Relaxed structures from a DFT study of an O vacancy near the interface of HfO2 on Ge(001)

They can include metastable forms and reference structures, such as a clean host or a free molecule. Learned potentials proposed many of the starting structures, and made any amorphous part.

A reaction's end (Ge88H5Hf37O85, charge +1), relaxed in r2SCAN:
215
Lattice="11.3521 0 0 0 11.3521 0 -0.0988 -0.4446 27.7928" pbc="T T T"
Ge 0.317 2.423 0.48
Ge 8.15 5.488 0.522
Ge 5.871 7.914 0.509
Ge 11.109 8.712 0.471
Ge 2.623 0.057 0.6
Ge 5.101 3.193 0.631
Ge 3.284 4.947 0.633
Ge 8.809 11.219 0.697
Ge 9.818 6.98 1.682
Ge 7.076 9.751 1.717
Ge 4.187 1.353 1.926
Ge 1.442 4.061 1.939
Ge 4.18 6.858 1.911
Ge 6.92 4.053 2.016
Ge 1.298 9.879 1.968
Ge 10.079 1.357 2.076
Ge 11.278 5.571 3.159
Ge 2.773 8.387 3.25
Ge 8.477 8.377 3.241
Ge 5.651 11.195 3.185
Ge 8.479 2.715 3.345
Ge 2.761 2.643 3.44
Ge 5.623 5.566 3.431
Ge 0.007 11.228 3.514
Ge 1.349 6.949 4.648
Ge 7.058 1.231 4.681
Ge 9.9 4.193 4.703
Ge 7.07 7.016 4.749
Ge 4.23 9.811 4.669
Ge 9.86 9.77 4.746
Ge 4.195 4.109 4.775
Ge 1.405 1.284 4.905
Ge 5.655 2.68 6.114
Ge 2.769 5.559 6.108
Ge 8.49 5.598 6.149
Ge 5.637 8.425 6.139
Ge 11.311 8.355 6.11
Ge 8.462 11.214 6.132
Ge 11.297 2.762 6.176
Ge 2.858 11.194 6.202
Ge 9.863 1.308 7.55
Ge 7.054 4.137 7.519
Ge 4.188 6.981 7.518
Ge 1.38 9.759 7.542
Ge 4.271 1.3 7.591
Ge 1.393 4.172 7.572
Ge 9.914 6.991 7.589
Ge 7.072 9.83 7.566
Ge 11.311 -0.138 8.919
Ge 5.613 5.561 8.922
Ge 5.694 -0.11 8.99
Ge 2.832 2.751 8.967
Ge 8.469 2.759 8.959
Ge -0.014 5.577 8.986
Ge 2.778 8.351 8.976
Ge 8.507 8.444 8.991
Ge 1.382 1.29 10.292
Ge 7.04 6.998 10.313
Ge 4.239 9.788 10.307
Ge 7.082 1.346 10.398
Ge 4.217 4.199 10.427
Ge 9.927 4.155 10.366
Ge 1.363 6.973 10.457
Ge 9.933 9.856 10.452
Ge 2.843 -0.114 11.646
Ge -0.018 2.676 11.731
Ge 8.516 5.659 11.706
Ge 8.553 0.013 11.837
Ge 5.65 2.754 11.803
Ge 5.61 8.372 11.752
Ge 2.732 5.537 11.903
Ge -0.001 8.423 11.908
Ge 4.11 1.358 13.123
Ge 7.263 4.096 13.097
Ge 7.025 9.925 13.054
Ge 1.514 9.893 13.191
Ge 10.024 1.334 13.345
Ge 1.31 4.037 13.267
Ge 4.17 6.997 13.265
Ge 9.905 6.98 13.306
Ge 5.928 5.689 14.286
Ge 5.486 -0.133 14.415
Ge 10.827 5.059 14.479
Ge 8.237 8.409 14.5
Ge 0.484 0.219 14.612
Ge 2.295 2.171 14.582
Ge 9.098 3.283 14.554
Ge 3.168 8.805 14.648
O 6.798 7.279 14.701
O 4.33 10.101 15.274
H 6.267 0.547 15.555
H 11.258 5.343 15.904
O 5.914 5.273 16.025
O 3.018 2.518 16.143
O 11.257 10.845 16.123
O 8.074 8.878 16.239
O 8.616 3.083 16.261
O 2.558 8.524 16.263
O 3.041 5.643 16.395
O 8.487 6.017 16.674
Hf 6.628 7.2 16.828
H 0.123 0.773 17.005
O -0.034 7.969 17.033
O 5.036 8.204 17.187
Hf 7.455 4.265 17.403
Hf 1.87 6.943 17.426
O 8.08 0.587 17.506
O 4.394 0.657 17.513
O 5.682 3.116 17.482
O 0.29 1.534 17.646
Hf 4.1 9.926 17.626
O 2.146 10.798 17.584
Hf 4.009 4.512 17.662
Hf 2.507 1.421 17.865
O 0.289 5.694 17.867
Hf 0.37 9.761 17.928
Hf 6.266 1.257 18.11
Hf 8.178 9.915 18.118
Hf 9.853 6.813 18.168
O 2.287 3.445 18.302
O 6.185 10.392 18.271
O 5.796 5.728 18.371
Hf 9.674 1.612 18.538
O 7.697 7.793 18.517
O 10.016 10.925 18.523
O 7.938 2.747 18.929
O 8.282 5.3 18.938
O 2.902 5.83 18.921
O 1.884 8.435 18.873
O 10.428 3.484 19.011
O 10.014 8.673 19.072
Hf 0.845 4.375 19.314
O 4.045 9.96 19.636
O 2.774 1.185 19.895
Hf 6.79 6.533 19.92
O 5.779 1.023 20.006
O 4.298 3.784 19.986
O 0.66 10.483 20.006
O 10.286 6.099 20.063
O 7.961 10.308 20.138
Hf 9.068 4.161 20.452
O 6.012 8.249 20.521
O 10.137 1.286 20.593
Hf 2.476 9.165 20.742
Hf 9.91 10.086 20.7
Hf 5.891 10.315 20.716
O 1.124 2.928 20.801
Hf 3.419 5.47 20.886
Hf 4.39 2.091 21.025
O 1.3 5.487 20.993
Hf 1.016 0.929 21.165
O 7.863 5.566 21.328
O 3.363 7.421 21.32
O 5.377 5.834 21.478
O 10.458 4.341 21.906
Hf 10.901 6.661 21.923
O 0.82 8.308 21.95
O 9.481 8.434 21.853
O 8.079 3.11 21.97
O 4.196 9.616 22.059
O 1.991 10.761 22.139
O 5.346 0.408 22.382
Hf 5.149 7.83 22.418
O 10.817 10.954 22.353
O 8.141 0.332 22.538
O 3.034 1.729 22.48
Hf 0.96 3.953 22.595
O 3.005 4.424 22.581
Hf 9.464 1.712 22.718
O 5.279 3.153 22.659
Hf 6.754 4.544 22.71
O 6.723 9.324 22.699
O 0.327 1.916 23.104
Hf 3.603 -0.141 23.421
O 9.51 6.418 23.406
O 6.742 6.79 23.355
O 0.717 5.824 23.509
Hf 0.61 9.672 23.466
Hf 8.361 8.182 23.63
Hf 6.731 -0.172 23.907
Hf 3.738 3.266 24.065
O 4.56 7.478 24.317
O 2.474 9.66 24.265
O 9.507 3.363 24.395
O 10.345 8.899 24.451
O 1.65 3.621 24.61
O 7.271 4.663 24.617
O 9.636 0.911 24.669
O 4.949 10.446 24.746
O 2.932 1.373 24.926
O 4.712 4.741 24.946
O 8.029 9.882 24.878
O 6.996 1.552 24.974
O 0.406 -0.327 25.114
Hf 0.927 1.635 25.127
Hf 9.255 5.359 25.082
Hf 6.033 6.309 25.283
Hf 1.375 5.68 25.461
O 8.073 7.022 25.476
Hf 3.628 8.785 25.646
Hf 9.802 10.481 25.613
Hf 8.601 2.257 25.827
O 2.173 7.428 25.839
O 10.92 5.678 26.14
O 10.963 2.304 26.629
O 5.236 7.802 26.663
O 8.579 4.095 26.908
O 2.463 4.723 26.873
O 8.644 0.426 27.011
H 5.466 2.347 27.015
H 0.362 7.909 26.968
O 3.291 9.946 27.233
O 1.466 0.853 27.56
O 6.678 6.017 27.596
O 9.901 9.63 27.602

A reaction's end (Ge88H5Hf37O85, charge +1), relaxed in HSE06:
215
Lattice="11.3521 0 0 0 11.3521 0 -0.0988 -0.4446 27.7928" pbc="T T T"
Ge 0.382 2.409 0.536
Ge 8.215 5.493 0.548
Ge 5.921 7.906 0.51
Ge 11.15 8.716 0.515
Ge 2.681 0.026 0.63
Ge 3.333 4.978 0.612
Ge 5.144 3.208 0.664
Ge 8.84 11.236 0.711
Ge 9.858 6.986 1.724
Ge 7.111 9.756 1.731
Ge 4.23 1.353 1.946
Ge 1.495 4.085 1.939
Ge 4.233 6.861 1.935
Ge 6.969 4.069 2.046
Ge 1.342 9.876 2.014
Ge 10.115 1.356 2.11
Ge 11.324 5.577 3.182
Ge 5.695 11.201 3.206
Ge 2.816 8.38 3.278
Ge 8.508 8.388 3.267
Ge 2.807 2.667 3.448
Ge 8.516 2.717 3.373
Ge 5.662 5.571 3.46
Ge 0.04 11.231 3.549
Ge 7.091 1.236 4.709
Ge 9.935 4.203 4.724
Ge 1.385 6.953 4.679
Ge 4.262 9.821 4.688
Ge 4.231 4.12 4.808
Ge 7.099 7.031 4.776
Ge 9.884 9.776 4.782
Ge 1.439 1.31 4.915
Ge 5.687 2.684 6.14
Ge 2.796 5.568 6.144
Ge -0.014 8.358 6.138
Ge 11.326 2.774 6.199
Ge 8.519 5.608 6.168
Ge 5.661 8.438 6.165
Ge 2.884 11.211 6.212
Ge 8.483 11.22 6.17
Ge 7.084 4.148 7.541
Ge 4.29 1.31 7.611
Ge 9.888 1.322 7.572
Ge 1.411 4.184 7.605
Ge 4.207 7.004 7.55
Ge 9.931 6.998 7.615
Ge 1.4 9.784 7.557
Ge 7.078 9.84 7.606
Ge -0.028 -0.128 8.944
Ge 5.635 5.572 8.938
Ge 5.686 -0.1 9.028
Ge 2.853 2.758 8.991
Ge 8.499 2.772 8.987
Ge -0.008 5.581 9.018
Ge 2.792 8.39 9.002
Ge 8.518 8.447 9.016
Ge 1.392 1.305 10.316
Ge 7.052 7 10.339
Ge 7.095 1.36 10.405
Ge 4.235 4.213 10.44
Ge 9.939 4.164 10.422
Ge 4.225 9.822 10.377
Ge 1.36 7.01 10.459
Ge 9.938 9.866 10.472
Ge 2.799 -0.079 11.733
Ge 8.534 0.005 11.849
Ge 0.018 2.681 11.78
Ge 5.689 2.782 11.812
Ge 8.52 5.666 11.755
Ge 5.622 8.382 11.766
Ge 2.747 5.584 11.877
Ge -0.023 8.427 11.934
Ge 4.18 1.376 13.131
Ge 7.031 9.907 13.087
Ge 7.247 4.13 13.159
Ge 9.966 1.381 13.345
Ge 1.296 4.155 13.263
Ge 4.175 7.009 13.254
Ge 1.495 9.859 13.26
Ge 9.877 7.006 13.355
Ge 5.886 5.709 14.331
Ge 5.476 -0.166 14.43
Ge 10.825 5.112 14.548
Ge 2.567 2.519 14.57
Ge 9.111 3.333 14.582
Ge 8.198 8.389 14.574
Ge 0.078 -0.092 14.689
O 6.767 7.268 14.736
Ge 3.157 8.749 14.682
H 1.424 1.278 14.785
O 4.279 10.089 15.22
H 6.271 0.494 15.556
O 5.774 5.292 16.038
H 11.253 5.335 15.992
O 10.831 10.602 16.138
O 3.11 2.74 16.198
O 8.736 3.026 16.31
O 2.54 8.504 16.281
O 8.048 8.813 16.293
O 2.88 5.646 16.361
O 8.394 5.939 16.696
Hf 6.562 7.186 16.9
O 11.283 7.984 17.104
O 7.936 0.507 17.215
O 4.997 8.244 17.156
O 4.276 0.648 17.402
O 0.285 1.613 17.39
O 5.646 3.109 17.429
Hf 7.403 4.256 17.473
Hf 1.779 6.949 17.477
O 2.009 10.795 17.517
Hf 3.887 4.489 17.595
Hf 3.983 9.951 17.586
Hf 2.29 1.457 17.791
Hf 9.682 1.7 17.856
O 0.211 5.673 17.914
Hf 6.174 1.219 18.007
Hf 0.221 9.835 18.047
Hf 8.147 9.989 18.137
Hf 9.776 6.924 18.161
O 2.158 3.509 18.306
O 6.086 10.386 18.286
O 5.875 5.687 18.379
O 7.676 7.721 18.554
O 9.845 -0.132 18.672
O 7.869 2.6 18.803
O 2.986 5.934 18.86
O 1.742 8.478 18.921
O 9.829 8.907 18.892
O 10.309 3.307 18.993
O 8.316 5.147 19.026
Hf 0.654 4.288 19.342
O 3.935 9.93 19.587
O 2.636 1.188 19.783
O 5.635 1.03 19.907
O 4.223 3.807 19.864
Hf 6.832 6.432 19.984
O 10.221 6.515 20.02
O 7.801 10.363 20.125
O 0.485 10.531 20.073
Hf 8.894 3.759 20.477
O 6.045 8.193 20.553
Hf 5.766 10.285 20.584
O 1.134 2.926 20.831
Hf 3.359 5.483 20.814
Hf 2.418 9.12 20.768
Hf 4.263 2.113 20.862
O 1.234 5.516 20.919
Hf 9.706 10.415 20.887
O 10.169 1.356 20.953
Hf 0.962 0.931 21.227
O 7.758 5.249 21.34
O 3.341 7.403 21.346
O 5.322 5.798 21.468
O 10.419 4.377 21.643
Hf 10.859 6.746 21.85
O 9.51 8.584 21.894
O 0.871 8.277 22.018
O 4.227 9.58 22.012
O 8.027 2.913 22.144
O 2.022 10.721 22.111
O 5.445 0.321 22.319
O 3.044 1.657 22.408
Hf 5.162 7.775 22.407
O 8.397 0.011 22.503
O 5.211 3.059 22.509
O 2.91 4.36 22.473
O 10.927 10.967 22.519
Hf 0.864 3.992 22.578
Hf 6.647 4.441 22.82
O 6.741 9.214 22.819
Hf 9.484 1.626 22.86
O 0.346 1.971 23.14
O 9.48 6.434 23.333
O 6.76 6.7 23.329
Hf 3.671 -0.169 23.353
O 0.632 5.805 23.515
Hf 0.676 9.638 23.521
Hf 8.399 8.21 23.636
Hf 6.787 -0.261 23.829
Hf 3.682 3.214 23.924
O 2.576 9.666 24.247
O 4.621 7.482 24.343
O 9.69 3.405 24.45
O 10.401 8.871 24.511
O 1.67 3.65 24.602
O 4.897 4.683 24.598
O 7.345 1.521 24.731
O 7.396 4.625 24.687
O 5.019 10.498 24.74
O 9.908 0.946 24.812
O 2.915 1.375 24.842
O 8.108 9.902 24.919
Hf 9.329 5.397 25.031
Hf 0.891 1.608 25.111
O 0.523 -0.402 25.223
Hf 6.113 6.293 25.247
Hf 1.389 5.688 25.436
O 8.097 7.031 25.458
Hf 3.673 8.777 25.645
Hf 9.883 10.448 25.661
O 2.179 7.457 25.773
Hf 8.753 2.298 25.854
O 10.961 5.71 26.167
O 11.037 2.325 26.707
O 5.269 7.755 26.674
O 2.631 4.821 26.819
O 8.674 0.44 27.04
H 5.518 2.363 27.048
O 8.666 4.097 26.967
H 0.416 7.904 27.019
O 3.351 9.912 27.273
O 6.754 6.025 27.638
O 1.516 0.829 27.655
O 9.94 9.629 27.655

A reaction's end (Ge88H5Hf37O85, charge +1), relaxed in HSE06:
215
Lattice="11.3521 0 0 0 11.3521 0 -0.0988 -0.4446 27.7928" pbc="T T T"
Ge 0.32 2.401 0.491
Ge 8.142 5.484 0.524
Ge 5.866 7.908 0.514
Ge 11.098 8.696 0.481
Ge 2.621 0.037 0.61
Ge 5.082 3.186 0.64
Ge 3.272 4.944 0.646
Ge 8.812 11.195 0.697
Ge 9.807 6.964 1.691
Ge 7.07 9.74 1.723
Ge 4.177 1.34 1.932
Ge 1.433 4.044 1.945
Ge 4.18 6.846 1.921
Ge 6.911 4.044 2.015
Ge 1.292 9.862 1.975
Ge 10.074 1.339 2.081
Ge 11.266 5.554 3.159
Ge 8.466 8.362 3.245
Ge 5.644 11.183 3.184
Ge 8.469 2.7 3.34
Ge 2.765 8.37 3.252
Ge 2.749 2.626 3.443
Ge 5.618 5.551 3.435
Ge 0.001 11.211 3.519
Ge 1.338 6.932 4.644
Ge 7.047 1.218 4.676
Ge 9.887 4.178 4.699
Ge 4.22 9.797 4.665
Ge 9.849 9.754 4.745
Ge 4.184 4.092 4.771
Ge 7.061 7.003 4.752
Ge 1.393 1.27 4.908
Ge 5.641 2.662 6.108
Ge 2.755 5.54 6.101
Ge 8.479 5.582 6.147
Ge 11.299 8.336 6.104
Ge 5.623 8.411 6.135
Ge 8.449 11.2 6.125
Ge 11.28 2.747 6.172
Ge 2.847 11.177 6.199
Ge 9.845 1.293 7.541
Ge 7.036 4.123 7.508
Ge 4.172 6.963 7.505
Ge 1.366 9.741 7.534
Ge 4.255 1.285 7.585
Ge 1.377 4.155 7.564
Ge 9.902 6.975 7.585
Ge 7.057 9.817 7.558
Ge 8.446 2.743 8.946
Ge 5.596 5.546 8.91
Ge 11.292 11.196 8.903
Ge 5.674 -0.128 8.981
Ge 2.814 2.735 8.959
Ge -0.028 5.558 8.979
Ge 2.761 8.327 8.963
Ge 8.492 8.431 8.98
Ge 1.359 1.27 10.275
Ge 7.021 6.986 10.297
Ge 4.223 9.759 10.291
Ge 7.058 1.334 10.382
Ge 9.9 4.139 10.35
Ge 4.196 4.189 10.414
Ge 1.352 6.95 10.448
Ge 9.917 9.84 10.44
Ge 2.818 -0.147 11.617
Ge 11.303 2.657 11.706
Ge 8.497 5.651 11.688
Ge 5.595 8.352 11.743
Ge 8.526 -0.002 11.812
Ge 5.622 2.742 11.785
Ge 2.721 5.522 11.902
Ge -0.017 8.4 11.886
Ge 7.003 9.916 13.037
Ge 4.076 1.335 13.081
Ge 7.231 4.094 13.072
Ge 1.28 4.014 13.238
Ge 1.492 9.864 13.172
Ge 9.984 1.319 13.318
Ge 4.161 6.987 13.271
Ge 9.885 6.972 13.288
Ge 5.932 5.696 14.299
Ge 5.456 -0.138 14.387
Ge 2.209 2.091 14.497
Ge 9.064 3.279 14.512
Ge 10.804 5.043 14.454
Ge 8.234 8.417 14.488
Ge 0.436 0.188 14.568
Ge 3.157 8.802 14.647
O 6.81 7.279 14.696
O 4.312 10.1 15.253
H 6.247 0.553 15.514
H 11.238 5.322 15.882
O 5.952 5.291 16.035
O 2.883 2.355 16.072
O 11.288 10.863 16.123
O 8.569 3.105 16.209
O 8.091 8.889 16.225
O 2.564 8.503 16.255
O 3.086 5.646 16.452
O 8.51 6.037 16.684
Hf 6.663 7.221 16.824
H 0.141 0.788 17.006
O -0.01 7.971 17.046
O 5.079 8.242 17.17
Hf 7.475 4.283 17.398
Hf 1.886 6.949 17.441
O 8.104 0.603 17.529
O 4.426 0.68 17.523
O 5.693 3.145 17.512
Hf 4.148 9.952 17.631
O 2.184 10.788 17.596
O 0.302 1.524 17.672
Hf 4.07 4.569 17.748
Hf 2.523 1.415 17.853
O 0.312 5.694 17.88
Hf 0.398 9.767 17.931
Hf 6.293 1.28 18.131
Hf 8.202 9.93 18.124
Hf 9.88 6.817 18.174
O 2.351 3.445 18.279
O 6.212 10.423 18.288
O 5.822 5.769 18.384
O 7.72 7.817 18.516
O 10.037 10.925 18.529
Hf 9.701 1.613 18.572
O 7.97 2.768 18.917
O 8.299 5.32 18.939
O 1.892 8.438 18.885
O 10.462 3.492 19.022
O 2.905 5.846 18.965
O 10.037 8.681 19.07
Hf 0.9 4.363 19.303
O 4.072 9.958 19.636
O 2.788 1.192 19.917
Hf 6.822 6.567 19.931
O 5.793 1.046 20.021
O 4.305 3.818 20.014
O 0.681 10.491 20.009
O 10.295 6.113 20.075
O 7.992 10.322 20.142
Hf 9.1 4.194 20.45
O 6.038 8.274 20.537
O 10.157 1.295 20.605
Hf 2.495 9.183 20.743
Hf 9.939 10.078 20.699
Hf 5.913 10.338 20.728
O 1.14 2.935 20.804
Hf 3.43 5.497 20.927
Hf 4.39 2.104 21.036
O 1.312 5.478 20.996
Hf 1.031 0.936 21.171
O 7.88 5.587 21.328
O 3.378 7.445 21.349
O 5.398 5.864 21.48
O 10.473 4.361 21.922
Hf 10.917 6.667 21.935
O 9.499 8.439 21.861
O 8.101 3.139 21.958
O 0.832 8.322 21.951
O 4.214 9.642 22.055
O 2.003 10.77 22.146
O 10.831 10.959 22.35
O 5.353 0.427 22.394
Hf 5.17 7.86 22.428
O 3.047 1.745 22.498
O 8.133 0.375 22.557
Hf 0.973 3.965 22.596
O 3.015 4.439 22.602
Hf 9.469 1.735 22.729
O 5.287 3.176 22.663
Hf 6.767 4.562 22.699
O 6.737 9.35 22.706
O 0.332 1.931 23.109
Hf 3.615 -0.131 23.428
O 9.527 6.432 23.42
O 6.754 6.814 23.358
O 0.735 5.832 23.51
Hf 0.623 9.684 23.467
Hf 8.38 8.19 23.639
Hf 6.742 -0.159 23.923
Hf 3.752 3.278 24.077
O 4.578 7.494 24.324
O 2.485 9.674 24.27
O 9.493 3.359 24.406
O 10.359 8.915 24.454
O 1.659 3.63 24.615
O 7.271 4.686 24.604
O 9.641 0.917 24.677
O 4.955 10.459 24.751
O 2.938 1.389 24.934
O 8.045 9.89 24.878
O 6.999 1.551 25.015
O 4.716 4.751 24.962
O 0.413 -0.314 25.11
Hf 0.935 1.647 25.125
Hf 9.252 5.361 25.085
Hf 6.04 6.319 25.282
Hf 1.38 5.688 25.468
O 8.078 7.027 25.478
Hf 9.814 10.488 25.617
Hf 3.632 8.789 25.651
Hf 8.612 2.248 25.845
O 2.175 7.439 25.831
O 10.921 5.678 26.13
O 10.978 2.293 26.643
O 5.233 7.797 26.674
O 8.576 4.099 26.91
O 2.454 4.75 26.895
O 8.657 0.41 27.022
H 5.442 2.337 27.024
H 0.358 7.88 26.987
O 3.297 9.935 27.247
O 1.46 0.828 27.587
O 6.686 6.027 27.608
O 9.9 9.612 27.606
